Relaxed structures: Ba2CdH6

In Ba2CdH6, one Cd atom in 5 was replaced by Zn or In. All runs used one cell of 45 atoms, in which the atoms and the lattice relaxed.

Ba2CdH6 (I4/mmm), relaxed in r2SCAN+SOC:
{"group": "I4/mmm", "cell": {"a": 4.232, "c": 14.94}, "sites": [["Ba", "4e", 0, 0, 0.3515], ["Cd", "2a", 0, 0, 0], ["H", "4c", 0, 0.5, 0], ["H", "4d", 0, 0.5, 0.25], ["H", "4e", 0, 0, 0.1253]]}

Zn substituting for Cd in Ba2CdH6 (I4/mmm), 1 in 5, relaxed in PBEsol:
45
Lattice="8.2908 4.1482 0 4.1407 -8.287 0 2.0751 6.2176 -7.2754" pbc="T T T"
H 6.182 -2.106 -5.605
H 6.214 2.008 -5.424
H 10.363 2.073 -5.405
H 6.157 6.196 -5.429
H 10.341 6.216 -5.411
Ba 4.169 -0.009 -5.151
Ba 8.316 4.155 -5.169
Ba 8.289 0.003 -5.147
Ba 12.462 0.039 -5.15
Ba 4.135 4.167 -5.146
H 8.294 2.098 -3.656
H 6.243 4.153 -3.667
H 8.297 6.215 -3.659
H 6.219 -4.12 -3.638
H 4.168 -2.065 -3.627
H 8.286 -2.063 -3.645
H 6.222 -0.003 -3.635
H 10.374 0.007 -3.646
H 4.158 2.077 -3.648
H 10.361 4.154 -3.649
Ba 6.241 -2.062 -2.124
Ba 10.384 -2.078 -2.143
Ba 2.073 2.072 -2.147
Ba 6.246 2.108 -2.144
Ba 10.35 2.098 -2.148
H 4.139 -4.21 -1.87
H 8.288 -4.144 -1.889
H 4.082 -0.022 -1.865
H 8.266 -0.001 -1.883
H 8.257 4.112 -1.689
Zn 4.221 -8.209 -0.009
H 4.148 -6.358 -0.009
H 6.222 -4.154 -0.009
Cd 4.163 -4.119 -0.009
Cd 8.35 -4.121 -0.009
H 10.413 -4.14 -0.009
H 4.126 -2.088 -0.009
H 8.277 -2.068 -0.009
H 1.933 0.021 -0.009
Cd 4.172 0.032 -0.009
H 6.205 0.006 -0.009
H 10.362 -0.022 -0.009
Cd 8.323 0.066 -0.009
H 4.138 2.075 -0.009
H 8.317 2.125 -0.009

In substituting for Cd in Ba2CdH6 (I4/mmm), 1 in 5, relaxed in r2SCAN:
{"group": "I4/m", "cell": {"a": 9.45, "c": 15.095}, "sites": [["Ba", "4e", 0, 0, 0.3489], ["Ba", "16i", 0.1008, 0.3011, 0.1504], ["Cd", "8h", 0.0946, 0.2996, 0.5], ["H", "4c", 0, 0.5, 0], ["H", "4d", 0, 0.5, 0.25], ["H", "4e", 0, 0, 0.1304], ["H", "8h", 0.0962, 0.8073, 0], ["H", "8h", 0.0987, 0.7972, 0.5], ["H", "16i", 0.0997, 0.7995, 0.2497], ["H", "16i", 0.1049, 0.3001, 0.3741], ["In", "2a", 0, 0, 0]]}

In substituting for Cd in Ba2CdH6 (I4/mmm), 1 in 5, relaxed in PBEsol:
{"group": "I4/m", "cell": {"a": 9.316, "c": 14.67}, "sites": [["Ba", "4e", 0, 0, 0.3496], ["Ba", "16i", 0.1007, 0.3014, 0.1494], ["Cd", "8h", 0.0955, 0.2991, 0.5], ["H", "4c", 0, 0.5, 0], ["H", "4d", 0, 0.5, 0.25], ["H", "4e", 0, 0, 0.1346], ["H", "8h", 0.0979, 0.8042, 0], ["H", "8h", 0.0995, 0.7976, 0.5], ["H", "16i", 0.1, 0.7995, 0.2493], ["H", "16i", 0.1034, 0.3, 0.3703], ["In", "2a", 0, 0, 0]]}

In substituting for Cd in Ba2CdH6 (I4/mmm), 1 in 5, relaxed in r2SCAN+SOC:
{"group": "I4/m", "cell": {"a": 9.448, "c": 15.1}, "sites": [["Ba", "4e", 0, 0, 0.349], ["Ba", "16i", 0.1008, 0.3011, 0.1503], ["Cd", "8h", 0.0945, 0.2996, 0.5], ["H", "4c", 0, 0.5, 0], ["H", "4d", 0, 0.5, 0.25], ["H", "4e", 0, 0, 0.1303], ["H", "8h", 0.0962, 0.8074, 0], ["H", "8h", 0.0987, 0.7971, 0.5], ["H", "16i", 0.0997, 0.7995, 0.2497], ["H", "16i", 0.105, 0.3002, 0.3743], ["In", "2a", 0, 0, 0]]}
